Relaxed surfaces of SrBa2Os3Ir3B6 (F222)

Miller indices refer to the conventional cell with roughly a = 6.1 Å, b = 9.5 Å, c = 32.9 Å. A slab's termination, or an adsorbate's site, needn't be the most stable one. Unless it was free, the lattice is the bulk crystal's, which may come from another functional.

A (113) slab (36 B, 12 Ba, 18 Ir, 18 Os and 6 Sr atoms), relaxed in r2SCAN with the first 30 atoms held:
90
Lattice="5.712 0 0 0.4074 17.6689 0 0 0 28.789" pbc="T T F"
Ba 2.041 4.654 12.621
Ba 0.273 10.556 12.627
Sr 4.217 16.439 12.624
B 2.277 1.499 13.014
B 0.518 7.413 13.006
B 4.442 13.318 13.016
Os 4.897 5.762 13.176
Os 3.129 11.634 13.168
Os 1.361 17.522 13.167
B 3.421 9.764 14.133
B 1.686 15.679 14.139
B 5.204 3.91 14.175
Ir 2.041 8.097 14.348
Ir 3.809 2.225 14.357
Os 0.953 2.392 14.44
Os 4.897 8.264 14.432
Ir 5.985 14.014 14.362
Os 3.129 14.173 14.441
B 5.342 0.714 14.578
B 3.565 6.613 14.602
B 1.816 12.52 14.608
Ir 3.809 4.744 15.621
Ir 2.041 10.616 15.612
Ir 5.985 16.496 15.607
B 2.415 3.087 15.816
B 0.661 8.922 15.813
B 4.572 14.831 15.83
Sr 0.953 5.829 16.164
Ba 4.897 11.711 16.161
Ba 3.129 17.616 16.168
Ba 4.25 7.03 7.599
Ba 2.473 12.924 7.613
Sr 0.305 1.168 7.87
B 4.552 3.663 8.549
Os 3.118 2.221 8.596
Os 1.346 8.098 8.619
B 2.762 9.543 8.572
Os 5.281 13.995 8.606
B 0.983 15.461 8.558
B 3.545 0.388 9.384
B 1.804 6.292 9.429
B 5.715 12.152 9.387
Ir 0.391 4.617 9.542
Ir 4.306 10.484 9.564
Ir 2.537 16.391 9.56
Os 3.214 4.772 9.687
Os 1.42 10.634 9.706
Os 5.354 16.545 9.702
B 1.816 3.085 9.909
B 5.721 8.96 9.926
B 3.976 14.876 9.928
Ir 2.04 1.145 10.922
Ir 0.267 7.059 10.932
Ir 4.207 12.935 10.928
B 4.657 5.432 11.061
B 2.9 11.271 11.066
B 1.087 17.186 11.08
Ba 4.904 2.316 11.436
Sr 3.145 8.188 11.394
Ba 1.366 14.069 11.419
Ba 5.58 2.254 17.346
Ba 3.814 8.172 17.361
Sr 2.037 14.044 17.377
B 4.032 5.039 17.759
B 2.234 10.95 17.76
B 0.471 16.804 17.768
Os 2.733 3.423 17.867
Os 0.975 9.298 17.86
Os 4.916 15.188 17.86
B 1.299 7.388 18.84
B 5.28 13.312 18.835
B 3.056 1.511 18.862
Ir 5.539 5.689 19.098
Ir 3.76 11.592 19.098
Ir 1.962 17.457 19.125
Os 2.641 5.848 19.26
Os 0.873 11.752 19.255
B 3.443 15.962 19.323
Os 4.782 17.623 19.287
B 1.301 4.202 19.371
B 5.248 10.1 19.357
Ir 1.628 2.336 20.149
Ir 5.586 8.229 20.142
Ir 3.812 14.121 20.127
B 0.202 0.885 20.29
B 4.187 6.749 20.281
B 2.41 12.662 20.273
Sr 4.451 3.389 20.893
Ba 2.686 9.308 21.153
Ba 0.917 15.19 21.173

A (103) slab (48 B, 16 Ba, 24 Ir, 24 Os and 8 Sr atoms), relaxed in r2SCAN:
120
Lattice="9.4925 0 0 0 18.448 0 0 0 25.4309" pbc="T T F"
Os 9.287 2.877 7.971
Os 9.257 9.029 7.989
Os 9.243 15.191 7.984
Ir 7.343 5.971 8.067
Ir 7.303 12.1 8.055
Ir 7.324 18.259 8.081
Ba 4.834 3.971 8.329
Ba 2.361 7.072 8.328
Ba 2.311 13.173 8.315
Ba 4.788 16.306 8.327
Sr 2.29 0.994 8.689
B 8.934 1.003 8.712
B 7.845 4.072 8.725
Sr 4.865 10.202 8.702
B 7.793 10.22 8.731
B 8.876 13.304 8.709
B 1.397 3.748 8.84
B 5.712 6.89 8.846
B 8.922 7.165 8.753
B 5.672 13.005 8.828
B 7.808 16.383 8.781
B 5.697 0.721 8.856
B 1.359 9.886 8.88
B 1.363 16.059 8.862
Ir 7.069 2.177 9.43
Os 0.083 5.248 9.413
Ir 7.077 8.329 9.444
Os 0.039 11.384 9.427
Ir 7.026 14.482 9.41
Os 0.048 17.545 9.431
Os 4.704 1.206 10.592
Ir 2.441 4.286 10.576
Os 4.696 7.366 10.587
Ir 2.399 10.424 10.595
Os 4.659 13.51 10.56
Ir 2.416 16.588 10.595
B 3.118 2.425 11.326
B 4.089 5.516 11.307
B 3.084 8.573 11.308
B 4.071 11.648 11.293
B 3.09 14.741 11.347
B 4.114 17.793 11.286
B 6.327 2.439 11.387
Ba 9.472 2.457 11.392
Ba 7.137 5.533 11.369
B 0.75 5.564 11.361
Sr 0.001 8.582 11.351
B 6.341 8.623 11.383
B 0.721 11.658 11.385
Ba 7.134 11.707 11.395
Ba 9.469 14.734 11.358
B 6.297 14.783 11.355
B 0.696 17.847 11.379
Sr 7.112 17.829 11.358
Os 4.755 3.636 12.05
Ir 2.378 6.705 12.049
Ir 2.363 12.84 12.041
Ir 2.373 0.524 12.064
Os 4.74 9.764 12.068
Os 4.737 15.933 12.056
Ir 7.109 2.704 13.39
Os 9.486 5.78 13.363
Ir 7.125 8.839 13.381
Os 0.008 11.908 13.381
Ir 7.119 15.02 13.367
Os 9.483 18.059 13.375
Ba 2.388 3.837 14.035
B 5.467 3.887 14.046
B 1.594 6.921 14.048
B 1.581 13.105 14.044
Ba 4.726 13.087 14.039
B 1.551 0.761 14.076
Ba 4.722 0.81 14.072
B 7.836 0.803 14.084
B 8.818 3.897 14.138
Sr 4.747 6.962 14.08
B 7.83 6.971 14.123
Ba 2.391 10.011 14.062
B 5.496 9.98 14.069
B 8.836 10.028 14.123
B 7.864 13.119 14.105
B 5.443 16.146 14.052
Sr 2.366 16.163 14.072
B 8.861 16.199 14.145
Ir 7.146 5.12 14.836
Os 9.442 8.178 14.844
Os 9.451 14.338 14.839
Ir 7.162 17.404 14.836
Os 9.405 2.034 14.871
Ir 7.188 11.258 14.855
Ir 2.28 1.063 16.021
Os 4.785 4.16 16.004
Ir 2.331 7.215 15.987
Os 4.829 10.297 16.018
Ir 2.323 13.367 16.001
Os 4.794 16.447 15.999
B 0.926 2.539 16.603
B 6.105 5.658 16.551
B 0.966 8.655 16.585
B 6.143 11.796 16.591
B 0.95 14.823 16.575
B 3.062 17.609 16.65
B 6.109 17.933 16.569
B 4.13 2.241 16.722
Sr 0.119 5.342 16.729
B 3.046 5.324 16.7
B 4.176 8.379 16.678
B 3.098 11.473 16.706
B 4.188 14.542 16.719
Sr 7.036 14.55 16.742
Ba 7.057 2.371 17.116
Ba 7.108 8.472 17.103
Ba 0.087 11.574 17.102
Ba 0.042 17.686 17.104
Ir 2.578 15.734 17.349
Os 4.497 0.354 17.447
Ir 2.557 3.444 17.376
Os 4.51 6.515 17.442
Ir 2.597 9.573 17.364
Os 4.541 12.668 17.46
